Relaxed surfaces of CrSn7Sr8O24 (P-1)

Miller indices refer to the conventional cell with roughly a = 8.0 Å, b = 8.0 Å, c = 8.0 Å, alpha = 90.0°, beta = 90.0°, gamma = 90.2°. A slab's termination, or an adsorbate's site, needn't be the most stable one. Unless it was free, the lattice is the bulk crystal's, which may come from another functional.

A (100) slab (2 Cr, 48 O, 14 Sn and 16 Sr atoms, net moment 4 μB), relaxed in r2SCAN with the first 31 atoms held:
80
Lattice="8.0215 0 0 -0.0142 8.0344 0 0 0 29.8627" pbc="T T F"
Sr 1.968 2.075 11.835
Sr 1.946 6.144 11.859
O 4.332 1.996 13.532
O 1.997 0.282 13.587
O 6.004 4.39 13.571
O 7.673 2.001 13.656
Sn 3.994 4.008 13.814
Sn 8.005 4.008 13.814
Sn 3.987 8.025 13.814
Sn 7.998 8.025 13.814
O 0.316 6.015 13.971
O 5.992 7.734 14.04
O 1.985 3.626 14.056
O 3.656 6.02 14.095
O 3.804 0.276 15.843
Sr 6.043 1.872 15.768
O 4.317 3.734 15.841
O 7.681 3.857 15.844
Sr 6.021 5.941 15.792
O 0.179 0.142 15.87
Sr 1.939 1.989 15.949
Sr 1.925 6.148 15.928
O 1.969 4.141 17.496
O 4.176 6.02 17.559
O 6.089 0.156 17.691
O 7.828 6.1 17.698
Sn 3.985 3.999 17.848
Sn 7.996 3.999 17.848
Sn 3.978 8.016 17.848
Cr 7.989 8.016 17.848
O 1.881 7.842 18.004
O 7.741 3.939 7.722
O 3.77 0.147 7.751
O 4.309 3.84 7.764
O 0.155 0.088 7.917
Sr 6.041 5.875 7.91
Sr 2.006 2.003 8.041
Sr 6.058 2.08 7.964
Sr 1.93 6.242 8.02
O 2.003 4.231 9.434
O 4.239 6.041 9.567
O 7.793 6.081 9.639
Cr 8.012 0.015 9.729
O 6.099 0.239 9.662
Sn 0.006 4.027 9.748
Sn 4.016 0.008 9.758
Sn 4.002 4.026 9.769
O 0.226 1.974 9.88
O 1.894 7.824 9.95
O 3.76 2.004 10.011
O 6.018 3.817 10.088
Sr 6.074 1.884 11.726
Sr 6.058 6.032 11.688
O 7.827 7.901 11.745
O 0.294 4.159 11.779
O 3.678 4.263 11.786
O 4.187 7.772 11.778
O 0.142 1.899 18
O 3.795 1.979 18.159
O 6.001 3.862 18.228
O 3.664 4.269 19.846
Sr 6.043 5.993 19.831
O 7.801 7.874 19.814
Sr 6.029 1.877 19.851
O 0.29 4.128 19.852
O 4.158 7.731 19.853
Sr 1.94 2.009 19.963
Sr 1.926 6.122 19.957
O 4.162 1.968 21.639
O 1.974 0.151 21.695
O 7.784 1.972 21.728
O 5.982 4.157 21.652
Sn 3.94 4.014 21.827
Sn 7.953 7.987 21.83
Sn -0.002 3.993 21.854
Sn 3.99 7.969 21.858
O 0.21 5.992 21.96
O 1.97 3.622 22.137
O 3.659 5.994 22.118
O 5.975 7.748 22.052

A (100) slab (2 Cr, 48 O, 14 Sn and 16 Sr atoms, net moment 4 μB), relaxed in r2SCAN with the first 31 atoms held:
80
Lattice="8.0215 0 0 -0.0142 8.0344 0 0 0 29.9889" pbc="T T F"
Sn 3.994 4.008 12.085
Sn 8.005 4.008 12.085
Sn 3.987 8.025 12.085
Sn 7.998 8.025 12.085
O 0.316 6.015 12.243
O 1.985 3.626 12.328
O 5.992 7.734 12.312
O 3.656 6.02 12.367
Sr 6.043 1.872 14.04
O 0.179 0.142 14.142
O 3.804 0.276 14.115
O 4.317 3.734 14.113
O 7.681 3.857 14.116
Sr 6.021 5.941 14.064
Sr 1.939 1.989 14.221
Sr 1.925 6.148 14.2
O 1.969 4.141 15.768
O 4.176 6.02 15.831
O 6.089 0.156 15.963
O 7.828 6.1 15.97
Sn 3.985 3.999 16.119
Sn 7.996 3.999 16.119
Sn 3.978 8.016 16.119
Cr 7.989 8.016 16.119
O 0.143 1.898 16.269
O 1.881 7.842 16.276
O 3.795 1.978 16.408
O 6.001 3.857 16.471
Sr 6.045 1.85 18.039
Sr 6.032 6.009 18.018
O 7.792 7.856 18.097
O 1.989 4.067 7.673
O 4.169 6.046 7.783
O 6.118 0.082 7.978
O 7.97 6.124 8.041
Sn 0.039 4.001 8.074
Sn 3.959 4.057 8.053
Sn 3.959 8.013 8.087
O 3.98 2.006 8.206
O 6.023 3.963 8.21
Cr 7.923 7.98 8.191
O 0.055 1.935 8.261
O 1.924 8.009 8.306
Sr 6.048 1.929 9.904
Sr 6.025 6.016 9.875
Sr 1.973 2.039 9.993
O 3.703 4.25 10.037
O 7.787 7.874 10.035
O 0.284 4.151 10.059
Sr 1.932 6.142 10.053
O 4.194 7.762 10.064
O 1.99 0.279 11.822
O 4.335 1.999 11.799
O 6.001 4.392 11.817
O 7.66 1.996 11.916
Sr 1.936 2.036 18.137
O 0.276 4.101 18.13
O 3.655 4.23 18.125
O 4.162 7.743 18.133
Sr 1.926 6.111 18.169
O 1.98 0.311 19.936
O 4.367 1.962 19.938
O 5.98 4.374 19.914
O 7.598 1.966 20.037
Sn 3.961 3.971 20.154
Sn 7.988 3.972 20.186
O 0.354 5.984 20.223
Sn 3.973 7.987 20.192
Sn 7.972 7.99 20.174
O 1.965 3.552 20.355
O 3.58 5.984 20.359
O 5.976 7.619 20.36
Sr 5.943 1.954 21.987
Sr 5.933 5.77 22.01
Sr 1.98 1.85 22.085
Sr 1.898 6.076 22.097
O 0.201 0.034 22.209
O 3.807 0.134 22.221
O 4.222 3.849 22.186
O 7.756 3.963 22.213

A (001) slab (2 Cr, 48 O, 14 Sn and 16 Sr atoms, net moment 4 μB), relaxed in r2SCAN with the first 30 atoms held:
80
Lattice="8.0344 0 0 -0.0182 8.068 0 0 0 29.7721" pbc="T T F"
O 7.875 1.978 11.851
O 6.1 7.919 11.88
Cr 0 0 12.044
Sn 4.017 0 12.044
Sn -0.009 4.034 12.044
Sn 4.008 4.034 12.044
O 1.916 0.149 12.209
O 0.141 6.09 12.237
O 4.159 2.003 12.365
O 6.014 4.19 12.381
O 7.856 0.152 13.958
Sr 2.072 2.051 14.021
Sr 6.141 2.075 14.006
O 3.623 4.272 14.045
Sr 6.145 6.144 13.995
Sr 1.985 6.165 14.001
O 4.137 7.712 14.038
O 0.278 3.803 14.051
O 4.275 1.998 15.729
O 6.013 4.307 15.721
O 1.989 0.28 15.862
O 0.27 6.054 15.863
Sn 4.001 4.025 16.055
Sn 8.018 4.025 16.055
Sn 3.992 8.059 16.055
Sn 8.009 8.059 16.055
O 7.732 1.995 16.247
O 6.013 7.77 16.249
O 1.989 3.743 16.389
O 3.727 6.052 16.382
O 4.318 2.006 7.747
O 6.013 4.37 7.711
O 1.994 0.262 7.939
O 0.264 6.055 7.912
Sn 7.977 4.052 8.041
Sn 3.994 0.037 8.068
Sn 4.051 3.989 8.066
Sn -0.006 8.039 8.091
O 7.857 2.014 8.215
O 2.003 3.869 8.259
O 3.841 6.065 8.28
O 6.016 7.895 8.253
Sr 6.049 1.893 10.04
Sr 1.865 1.953 10.028
O 4.368 3.787 10.043
O 7.736 4.219 10.033
Sr 1.905 6.003 10.007
Sr 5.961 6.028 10.008
O 3.872 0.341 10.058
O 0.141 7.916 10.137
O 2.002 3.886 11.683
O 3.868 6.063 11.7
O 3.87 0.32 18.081
Sr 1.84 1.886 18.08
Sr 6.01 1.861 18.09
O 4.384 3.798 18.069
O 7.753 4.252 18.078
Sr 1.848 5.983 18.076
Sr 5.931 5.996 18.064
O 0.147 7.909 18.127
O 1.993 3.766 19.774
O 3.751 6.05 19.796
O 7.802 1.965 19.919
O 6.088 7.828 19.908
Sn 4.011 4.02 20.08
Sn 8.022 4.043 20.106
Cr 0.01 8.055 20.121
Sn 3.996 8.06 20.097
O 1.915 0.226 20.204
O 4.26 1.994 20.338
O 0.234 6.089 20.268
O 6.013 4.28 20.37
O 7.861 0.096 21.932
Sr 6.217 2.027 21.851
Sr 2.019 2.156 21.852
Sr 2.113 6.066 21.889
Sr 6.095 6.22 21.864
O 0.168 3.808 22.124
O 3.676 4.165 22.079
O 4.097 7.783 22.101
